Sm2ZnGa (P4/mmm)

This crystal was modelled from La2ZnIn (P4/mmm; itself a constructed crystal) by replacing La by Sm, then replacing In by Ga.

PBEsol: plane-wave DFT, gave the structure
HSE06: hybrid DFT, relaxed for itself
PET-OMat-S: machine-learned potential, relaxed for itself

Computing times, on virtual CPUs of a shared AMD EPYC server
Method | k-points | One run
PBEsol | 10×10×5 | 64 s on 1 CPU
HSE06 | 8×8×4 | 2.3 min on 16 CPUs
PET-OMat-S | n/a | under 1 s on 1 CPU
One run is the wall time to compute the 4-atom cell from scratch, at fixed geometry with those k-points, plus any analysis of its bands, orbitals and charges, which differs between methods.

PBEsol: Without U the 4f levels lie too near the Fermi level. HSE06: An open 4f shell can settle in one of several states, which need not be the lowest. HSE06 tends to make a metal's bands too wide and its moments too large, so a GGA is often nearer to measurement. Bulk Sm2ZnGa was computed with parallel spins. At its relaxed geometry under PBEsol, the lower of two antiparallel starts ends within 15 meV per magnetic atom, so the true order is left open.

Formation energy (eV/atom): PBEsol gives −0.412, PET-OMat-S gives −0.460
Spin moment per atom (μB): PBEsol gives 2.98, HSE06 gives 2.76
Volume per atom (Å³): PBEsol gives 23.77, HSE06 gives 24.57, PET-OMat-S gives 24.27
Bulk modulus (GPa): PBEsol gives 46, PET-OMat-S gives 55

It has no band gap in PBEsol, and the states at the Fermi level are mainly Sm f. It has none in HSE06 either. r2SCAN in a DFT program has no result, as its electronic state failed the program's own checks.

At 0 K, PBEsol finds no imaginary vibration at the zone centre.

data_Sm2ZnGa
_symmetry_space_group_name_H-M 'P4/mmm'
_symmetry_Int_Tables_number 123
_cell_length_a 3.62
_cell_length_b 3.62
_cell_length_c 7.256
_cell_angle_alpha 90
_cell_angle_beta 90
_cell_angle_gamma 90
loop_
_atom_site_label
_atom_site_fract_x
_atom_site_fract_y
_atom_site_fract_z
Zn1 0.5 0.5 0
Ga1 0.5 0.5 0.5
Sm1 0 0 0.252